Relaxed structures: Fd-3m Si(111) on I-42d SiO2(101)

7 cells of Si(111) on 4 of SiO2(101), with [12-3] along [010]; the film is strained by −0.2% and −3.8% in the plane and +1.1% along its normal. The learned potential PET-MAD placed the film on the substrate, for up to three pairs of terminations. DFT then relaxed up to 6 Å on each side of the interface, with the rest of the substrate held and the rest of the film rigid, and the same atoms of each slab alone.

The interface (H7O80Si152), relaxed in r2SCAN+rVV10:
239
Lattice="-9.7713 0 0 -4.8856 -8.7825 0 0 0 60.48" pbc="T T F"
O -11.681 -6.268 7.256
O -6.796 -6.268 7.256
Si -12.254 -6.561 8.648
Si -7.369 -6.561 8.648
O -13.494 -7.641 8.826
O -8.608 -7.641 8.826
O -11.11 -3.245 8.858
O -6.225 -3.245 8.858
Si -10.04 -2.191 9.311
Si -5.154 -2.191 9.311
O -5.521 -0.689 9.346
O -0.635 -0.689 9.346
O -8.03 -5.207 9.433
O -3.144 -5.207 9.433
O -8.594 -2.635 9.683
O -3.708 -2.635 9.683
Si -9.822 -7.939 9.805
Si -4.936 -7.939 9.805
O -11.121 -7.025 9.794
O -6.236 -7.025 9.794
Si -7.444 -3.815 9.823
Si -2.558 -3.815 9.823
O -14.155 -8.125 11.316
O -9.269 -8.125 11.316
O -11.702 -3.647 11.303
O -6.816 -3.647 11.303
Si -9.771 -8.154 12.85
Si -4.886 -8.154 12.85
Si -7.329 -3.762 12.85
Si -2.443 -3.762 12.85
O -8.55 -4.814 12.919
O -3.664 -4.814 12.919
O -6.107 -0.422 12.919
O -1.221 -0.422 12.919
O -10.299 -6.716 13.357
O -5.413 -6.716 13.357
O -7.856 -2.325 13.357
O -2.97 -2.325 13.357
O -13.435 -8.618 13.795
O -8.55 -8.618 13.795
O -10.993 -4.227 13.795
O -6.107 -4.227 13.795
Si -9.771 -5.279 13.865
Si -4.886 -5.279 13.865
Si -7.329 -0.887 13.865
Si -2.443 -0.887 13.865
O -9.244 -5.357 15.387
O -4.359 -5.357 15.387
O -6.801 -0.966 15.387
O -1.916 -0.966 15.387
Si -9.771 -5.436 16.91
Si -4.886 -5.436 16.91
Si -7.328 -1.044 16.91
Si -2.443 -1.044 16.91
O -10.993 -6.487 16.979
O -6.107 -6.487 16.979
O -8.55 -2.096 16.979
O -3.664 -2.096 16.979
O -12.741 -8.389 17.417
O -7.856 -8.389 17.417
O -10.299 -3.998 17.417
O -5.413 -3.998 17.417
Si -12.214 -6.952 17.925
Si -7.329 -6.952 17.925
O -8.55 -5.901 17.855
O -3.664 -5.901 17.855
Si -9.771 -2.561 17.925
Si -4.886 -2.561 17.925
O -6.107 -1.509 17.855
O -1.221 -1.509 17.855
O -11.687 -7.03 19.447
O -6.801 -7.03 19.447
O -9.244 -2.639 19.447
O -4.359 -2.639 19.447
O -13.435 -8.16 21.039
O -8.55 -8.16 21.039
Si -12.214 -7.109 20.97
Si -7.329 -7.109 20.97
O -10.993 -3.769 21.039
O -6.107 -3.769 21.039
Si -9.771 -2.718 20.97
Si -4.886 -2.718 20.97
O -12.741 -5.672 21.477
O -7.856 -5.672 21.477
O -10.298 -1.28 21.477
O -5.413 -1.28 21.477
O -10.986 -7.574 21.909
O -6.101 -7.579 21.92
O -8.54 -3.172 21.906
O -3.672 -3.182 21.9
Si -9.772 -8.633 21.956
Si -4.877 -8.633 22.032
Si -7.335 -4.239 22
Si -2.442 -4.211 21.978
O -4.305 -0.071 23.426
O -11.608 -4.037 23.465
O -14.163 -8.728 23.585
O -6.934 -4.411 23.553
O -3.987 -4.458 24.8
Si -9.711 -8.662 24.927
O -10.517 -7.255 24.942
Si -2.474 -3.879 24.943
Si -7.409 -4.504 25.1
Si -14.224 -8.533 25.207
O -8.786 -5.313 25.299
O -5.719 -1.141 25.394
O -4.298 -6.97 25.565
O -2.528 -2.38 25.55
O -7.57 -3.006 25.657
O -8.375 -8.637 25.824
O -0.947 -0.32 25.806
Si -10.165 -5.955 25.854
Si -4.647 -5.44 25.906
O -6.253 -5.272 25.935
O -11.334 -4.85 25.858
O -8.143 -0.499 25.993
Si -7.004 -1.624 26.27
Si -2.361 -0.929 26.3
O -10.077 -6.603 27.317
O -3.977 -4.95 27.279
Si -9.793 -3.275 28.443
Si -6.452 -1.881 28.608
Si -2.762 -0.89 28.646
Si -3.629 -4.591 28.848
Si -10.363 -6.898 28.902
Si -13.968 -8.314 29.185
Si -7.092 -5.72 29.197
Si -4.906 -0.317 29.438
Si -6.39 -7.882 29.496
Si -2.066 -2.934 29.497
Si -5.699 -3.936 29.585
Si -8.536 -1.702 29.606
Si -12.551 -6.591 29.661
Si -9.2 -5.117 29.762
Si -4.942 -0.298 31.842
Si -6.345 -7.808 31.908
Si -5.667 -3.999 31.947
Si -2.177 -2.821 31.867
Si -12.6 -6.566 32
Si -8.451 -1.535 31.952
Si -9.131 -5.286 32.067
Si -11.928 -8.655 32.75
Si -8.47 -7.403 32.743
Si -4.978 -6.106 32.723
Si -4.26 -2.338 32.748
Si -0.81 -1.126 32.732
Si -11.265 -4.845 32.789
Si -7.763 -3.59 32.798
Si -11.96 -8.632 35.107
Si -8.471 -7.378 35.107
Si -4.981 -6.123 35.107
Si -11.263 -4.869 35.107
Si -7.773 -3.614 35.107
Si -4.283 -2.359 35.107
Si -0.793 -1.105 35.107
Si -14.074 -8.202 35.927
Si -10.584 -6.947 35.927
Si -7.094 -5.693 35.927
Si -3.605 -4.438 35.927
Si -9.886 -3.184 35.927
Si -6.396 -1.929 35.927
Si -2.907 -0.674 35.927
Si -14.054 -8.214 38.277
Si -10.565 -6.96 38.277
Si -7.075 -5.705 38.277
Si -3.585 -4.45 38.277
Si -9.867 -3.196 38.277
Si -6.377 -1.941 38.277
Si -2.887 -0.686 38.277
Si -6.396 -7.784 39.098
Si -12.678 -6.529 39.098
Si -9.188 -5.275 39.098
Si -5.699 -4.02 39.098
Si -2.209 -2.765 39.098
Si -8.49 -1.511 39.098
Si -5 -0.256 39.098
Si -6.377 -7.796 41.448
Si -12.659 -6.541 41.448
Si -9.169 -5.287 41.448
Si -5.679 -4.032 41.448
Si -2.189 -2.777 41.448
Si -8.471 -1.523 41.448
Si -4.981 -0.268 41.448
Si -11.98 -8.62 42.268
Si -8.49 -7.366 42.268
Si -5 -6.111 42.268
Si -11.282 -4.856 42.268
Si -7.792 -3.602 42.268
Si -4.303 -2.347 42.268
Si -0.813 -1.093 42.268
Si -11.96 -8.632 44.619
Si -8.471 -7.378 44.619
Si -4.981 -6.123 44.619
Si -11.263 -4.869 44.619
Si -7.773 -3.614 44.619
Si -4.283 -2.359 44.619
Si -0.793 -1.105 44.619
Si -14.074 -8.202 45.439
Si -10.584 -6.947 45.439
Si -7.094 -5.693 45.439
Si -3.605 -4.438 45.439
Si -9.886 -3.184 45.439
Si -6.396 -1.929 45.439
Si -2.907 -0.674 45.439
Si -14.083 -8.199 47.784
Si -10.593 -6.944 47.784
Si -7.103 -5.689 47.784
Si -3.613 -4.435 47.784
Si -9.895 -3.18 47.784
Si -6.405 -1.926 47.784
Si -2.915 -0.671 47.784
Si -6.428 -7.765 48.599
Si -12.71 -6.51 48.599
Si -9.22 -5.256 48.599
Si -5.73 -4.001 48.599
Si -2.241 -2.746 48.599
Si -8.522 -1.492 48.599
Si -5.032 -0.237 48.599
Si -6.435 -7.765 50.944
Si -12.717 -6.511 50.944
Si -9.227 -5.256 50.944
Si -5.737 -4.001 50.944
Si -2.248 -2.747 50.944
Si -8.529 -1.492 50.944
Si -5.039 -0.237 50.944
Si -12.042 -8.587 51.734
Si -8.552 -7.332 51.734
Si -5.062 -6.078 51.734
Si -11.344 -4.823 51.734
Si -7.854 -3.568 51.734
Si -4.364 -2.314 51.734
Si -0.875 -1.059 51.734
H -12.05 -8.581 53.227
H -8.56 -7.326 53.227
H -5.071 -6.072 53.227
H -11.352 -4.817 53.227
H -7.862 -3.563 53.227
H -4.373 -2.308 53.227
H -0.883 -1.053 53.227

The strained slab of Fd-3m Si(111) alone (H7Si112), relaxed in r2SCAN+rVV10:
119
Lattice="-9.7713 0 0 -4.8856 -8.7825 0 0 0 38.4" pbc="T T F"
Si -9.739 -3.208 6.65
Si -14 -8.277 6.669
Si -10.513 -6.939 7.361
Si -2.767 -0.75 7.502
Si -7.06 -5.771 7.645
Si -3.461 -4.522 7.606
Si -6.424 -1.923 7.671
Si -1.937 -2.852 7.827
Si -8.646 -1.494 7.845
Si -6.157 -7.857 7.888
Si -12.72 -6.734 7.878
Si -9.22 -5.131 7.9
Si -5.638 -4.04 8.027
Si -4.931 -0.24 7.993
Si -2.196 -2.81 10.24
Si -8.49 -1.548 10.227
Si -6.382 -7.832 10.275
Si -12.661 -6.561 10.258
Si -9.183 -5.314 10.273
Si -5.707 -4.076 10.402
Si -5.015 -0.308 10.369
Si -12.032 -8.648 11.109
Si -8.496 -7.385 11.097
Si -5 -6.164 11.123
Si -11.298 -4.878 11.101
Si -7.84 -3.61 11.116
Si -4.296 -2.386 11.117
Si -0.827 -1.127 11.105
Si -11.99 -8.649 13.463
Si -8.5 -7.394 13.463
Si -5.011 -6.139 13.463
Si -11.292 -4.885 13.463
Si -7.802 -3.63 13.463
Si -4.313 -2.375 13.463
Si -0.823 -1.121 13.463
Si -14.103 -8.218 14.283
Si -10.614 -6.964 14.283
Si -7.124 -5.709 14.283
Si -3.634 -4.454 14.283
Si -9.916 -3.2 14.283
Si -6.426 -1.945 14.283
Si -2.936 -0.69 14.283
Si -14.084 -8.23 16.634
Si -10.594 -6.976 16.634
Si -7.104 -5.721 16.634
Si -3.615 -4.466 16.634
Si -9.896 -3.212 16.634
Si -6.407 -1.957 16.634
Si -2.917 -0.703 16.634
Si -6.426 -7.8 17.454
Si -12.708 -6.545 17.454
Si -9.218 -5.291 17.454
Si -5.728 -4.036 17.454
Si -2.238 -2.781 17.454
Si -8.52 -1.527 17.454
Si -5.03 -0.272 17.454
Si -6.407 -7.812 19.804
Si -12.688 -6.557 19.804
Si -9.198 -5.303 19.804
Si -5.709 -4.048 19.804
Si -2.219 -2.794 19.804
Si -8.5 -1.539 19.804
Si -5.011 -0.284 19.804
Si -12.01 -8.636 20.625
Si -8.52 -7.382 20.625
Si -5.03 -6.127 20.625
Si -11.312 -4.872 20.625
Si -7.822 -3.618 20.625
Si -4.332 -2.363 20.625
Si -0.842 -1.109 20.625
Si -11.99 -8.649 22.975
Si -8.5 -7.394 22.975
Si -5.011 -6.139 22.975
Si -11.292 -4.885 22.975
Si -7.802 -3.63 22.975
Si -4.313 -2.375 22.975
Si -0.823 -1.121 22.975
Si -14.103 -8.218 23.795
Si -10.614 -6.964 23.795
Si -7.124 -5.709 23.795
Si -3.634 -4.454 23.795
Si -9.916 -3.2 23.795
Si -6.426 -1.945 23.795
Si -2.936 -0.69 23.795
Si -14.112 -8.215 26.14
Si -10.623 -6.96 26.14
Si -7.133 -5.706 26.14
Si -3.643 -4.451 26.14
Si -9.925 -3.196 26.14
Si -6.435 -1.942 26.14
Si -2.945 -0.687 26.14
Si -6.458 -7.781 26.955
Si -12.739 -6.526 26.955
Si -9.25 -5.272 26.955
Si -5.76 -4.017 26.955
Si -2.27 -2.763 26.955
Si -8.552 -1.508 26.955
Si -5.062 -0.253 26.955
Si -6.465 -7.781 29.3
Si -12.746 -6.527 29.3
Si -9.257 -5.272 29.3
Si -5.767 -4.017 29.3
Si -2.277 -2.763 29.3
Si -8.559 -1.508 29.3
Si -5.069 -0.253 29.3
Si -12.072 -8.603 30.09
Si -8.582 -7.348 30.09
Si -5.092 -6.094 30.09
Si -11.374 -4.839 30.09
Si -7.884 -3.584 30.09
Si -4.394 -2.33 30.09
Si -0.904 -1.075 30.09
H -12.08 -8.597 31.584
H -8.59 -7.343 31.584
H -5.1 -6.088 31.584
H -11.382 -4.833 31.584
H -7.892 -3.579 31.584
H -4.402 -2.324 31.584
H -0.913 -1.069 31.584

The interface (H7O80Si152), relaxed in r2SCAN+rVV10:
239
Lattice="-9.7713 0 0 -4.8856 -8.7825 0 0 0 60.48" pbc="T T F"
O -11.187 -6.924 6.905
O -6.301 -6.924 6.905
O -13.123 -8.435 8.218
O -8.237 -8.435 8.218
Si -11.746 -7.492 8.2
Si -6.86 -7.492 8.2
O -10.792 -8.552 9.097
O -5.907 -8.552 9.097
Si -9.273 -0.116 9.289
Si -4.388 -0.116 9.289
O -12.079 -6.423 9.461
O -7.193 -6.423 9.461
O -9.215 -1.656 9.802
O -4.329 -1.656 9.802
O -13.736 -7.893 10.896
O -8.851 -7.893 10.896
Si -12.434 -6.691 10.968
Si -7.548 -6.691 10.968
O -11.158 -3.329 10.978
O -6.272 -3.329 10.978
Si -9.934 -2.278 11.131
Si -5.048 -2.278 11.131
O -7.99 -5.33 11.7
O -3.104 -5.33 11.7
O -11.269 -7.283 11.92
O -6.383 -7.283 11.92
O -5.637 -0.977 11.913
O -0.752 -0.977 11.913
Si -7.429 -3.827 12.019
Si -2.543 -3.827 12.019
O -8.734 -2.9 11.99
O -3.848 -2.9 11.99
Si -10.018 -8.256 12.104
Si -5.133 -8.256 12.104
O -14.13 -8.075 13.499
O -9.244 -8.075 13.499
O -11.687 -3.684 13.499
O -6.801 -3.684 13.499
Si -9.771 -8.154 15.022
Si -4.886 -8.154 15.022
Si -7.329 -3.762 15.022
Si -2.443 -3.762 15.022
O -8.55 -4.814 15.091
O -3.664 -4.814 15.091
O -6.107 -0.422 15.091
O -1.221 -0.422 15.091
O -10.299 -6.716 15.529
O -5.413 -6.716 15.529
O -7.856 -2.325 15.529
O -2.97 -2.325 15.529
O -13.435 -8.618 15.967
O -8.55 -8.618 15.967
Si -9.771 -5.279 16.037
Si -4.886 -5.279 16.037
O -10.993 -4.227 15.967
O -6.107 -4.227 15.967
Si -7.329 -0.887 16.037
Si -2.443 -0.887 16.037
O -9.244 -5.357 17.559
O -4.359 -5.357 17.559
O -6.801 -0.966 17.559
O -1.916 -0.966 17.559
Si -9.771 -5.436 19.081
Si -4.886 -5.436 19.081
Si -7.328 -1.044 19.081
Si -2.443 -1.044 19.081
O -10.993 -6.487 19.151
O -6.107 -6.487 19.151
O -8.55 -2.096 19.151
O -3.664 -2.096 19.151
O -12.741 -8.389 19.589
O -7.856 -8.389 19.589
O -10.299 -3.998 19.589
O -5.413 -3.998 19.589
O -8.55 -5.901 20.027
O -3.664 -5.901 20.027
O -6.107 -1.509 20.027
O -1.221 -1.509 20.027
Si -12.214 -6.952 20.097
Si -7.329 -6.952 20.097
Si -9.771 -2.561 20.097
Si -4.886 -2.561 20.097
O -11.687 -7.03 21.619
O -6.801 -7.03 21.619
O -9.244 -2.639 21.619
O -4.359 -2.639 21.619
O -8.521 -8.029 23.122
Si -12.259 -7.131 23.129
Si -9.853 -2.798 23.124
Si -4.888 -2.6 23.15
Si -7.204 -7.098 23.176
O -6.192 -3.539 23.188
O -13.381 -8.285 23.254
O -11.052 -3.874 23.312
O -10.405 -1.348 23.548
O -12.897 -5.713 23.568
O -7.624 -5.636 23.713
O -5.29 -1.141 23.711
Si -9.711 -8.435 24.127
O -6.006 -7.689 24.105
O -10.99 -7.455 24.059
O -8.651 -3.237 24.084
O -3.713 -3.178 24.079
Si -2.581 -4.316 24.18
Si -7.318 -4.123 24.181
Si -9.719 -0.032 24.184
O -9.11 -8.273 25.597
O -9.1 -0.488 25.617
O -6.839 -4.006 25.718
O -12.085 -4.512 25.778
O -7.22 -6.474 26.371
O -4.768 -5.276 26.589
Si -8.478 -7.409 26.79
Si -6.397 -5.135 26.808
Si -3.287 -4.755 27.082
Si -8.695 -0.589 27.196
O -9.645 -6.481 27.456
O -7.065 -0.792 27.496
O -7.849 -8.559 27.726
O -14.03 -7.889 27.714
Si -9.593 -2.055 28.939
Si -10.197 -6.074 28.987
Si -3.386 -3.401 28.991
Si -6.827 -4.731 29.071
Si -6.423 -0.914 29.072
Si -4.138 -7.365 29.291
Si -7.663 -8.529 29.363
Si -12.433 -5.583 29.564
Si -8.984 -4.217 29.736
Si -5.518 -2.976 29.806
Si -1.93 -1.818 29.876
Si -9.824 -8.113 30.04
Si -6.246 -6.79 30.027
Si -8.355 -0.58 30.269
Si -12.482 -5.608 32.119
Si -9.025 -4.313 32.155
Si -5.518 -3.06 32.2
Si -2.015 -1.871 32.242
Si -6.223 -6.821 32.346
Si -9.758 -8.12 32.357
Si -8.319 -0.599 32.527
Si -11.853 -7.619 33.132
Si -8.368 -6.386 33.069
Si -4.798 -5.134 33.057
Si -11.131 -3.947 33.062
Si -7.622 -2.716 33.11
Si -4.136 -1.418 33.082
Si -0.712 -0.151 33.122
Si -11.837 -7.677 35.443
Si -8.348 -6.423 35.443
Si -4.858 -5.168 35.443
Si -11.139 -3.913 35.443
Si -7.65 -2.659 35.443
Si -4.16 -1.404 35.443
Si -0.67 -0.149 35.443
Si -7.669 -8.501 36.263
Si -4.179 -7.247 36.263
Si -10.461 -5.992 36.263
Si -6.971 -4.737 36.263
Si -3.481 -3.483 36.263
Si -9.763 -2.228 36.263
Si -6.273 -0.974 36.263
Si -7.649 -8.514 38.614
Si -4.16 -7.259 38.614
Si -10.441 -6.004 38.614
Si -6.952 -4.75 38.614
Si -3.462 -3.495 38.614
Si -9.743 -2.24 38.614
Si -6.254 -0.986 38.614
Si -9.763 -8.083 39.434
Si -6.273 -6.829 39.434
Si -12.555 -5.574 39.434
Si -9.065 -4.319 39.434
Si -5.575 -3.065 39.434
Si -2.085 -1.81 39.434
Si -8.367 -0.555 39.434
Si -9.743 -8.095 41.784
Si -6.254 -6.841 41.784
Si -12.535 -5.586 41.784
Si -9.045 -4.331 41.784
Si -5.556 -3.077 41.784
Si -2.066 -1.822 41.784
Si -8.348 -0.568 41.784
Si -11.857 -7.665 42.605
Si -8.367 -6.41 42.605
Si -4.877 -5.156 42.605
Si -11.159 -3.901 42.605
Si -7.669 -2.647 42.605
Si -4.179 -1.392 42.605
Si -0.689 -0.137 42.605
Si -11.837 -7.677 44.955
Si -8.348 -6.423 44.955
Si -4.858 -5.168 44.955
Si -11.139 -3.913 44.955
Si -7.65 -2.659 44.955
Si -4.16 -1.404 44.955
Si -0.67 -0.149 44.955
Si -7.669 -8.501 45.775
Si -4.179 -7.247 45.775
Si -10.461 -5.992 45.775
Si -6.971 -4.737 45.775
Si -3.481 -3.483 45.775
Si -9.763 -2.228 45.775
Si -6.273 -0.974 45.775
Si -7.678 -8.498 48.12
Si -4.188 -7.244 48.12
Si -10.47 -5.989 48.12
Si -6.98 -4.734 48.12
Si -3.49 -3.48 48.12
Si -9.772 -2.225 48.12
Si -6.282 -0.97 48.12
Si -9.795 -8.064 48.935
Si -6.305 -6.81 48.935
Si -12.586 -5.555 48.935
Si -9.097 -4.3 48.935
Si -5.607 -3.046 48.935
Si -2.117 -1.791 48.935
Si -8.399 -0.536 48.935
Si -9.802 -8.064 51.28
Si -6.312 -6.81 51.28
Si -12.593 -5.555 51.28
Si -9.104 -4.301 51.28
Si -5.614 -3.046 51.28
Si -2.124 -1.791 51.28
Si -8.406 -0.537 51.28
Si -11.919 -7.632 52.07
Si -8.429 -6.377 52.07
Si -4.939 -5.122 52.07
Si -11.221 -3.868 52.07
Si -7.731 -2.613 52.07
Si -4.241 -1.358 52.07
Si -0.751 -0.104 52.07
H -11.927 -7.626 53.564
H -8.437 -6.371 53.564
H -4.947 -5.117 53.564
H -11.229 -3.862 53.564
H -7.739 -2.607 53.564
H -4.249 -1.353 53.564
H -0.76 -0.098 53.564
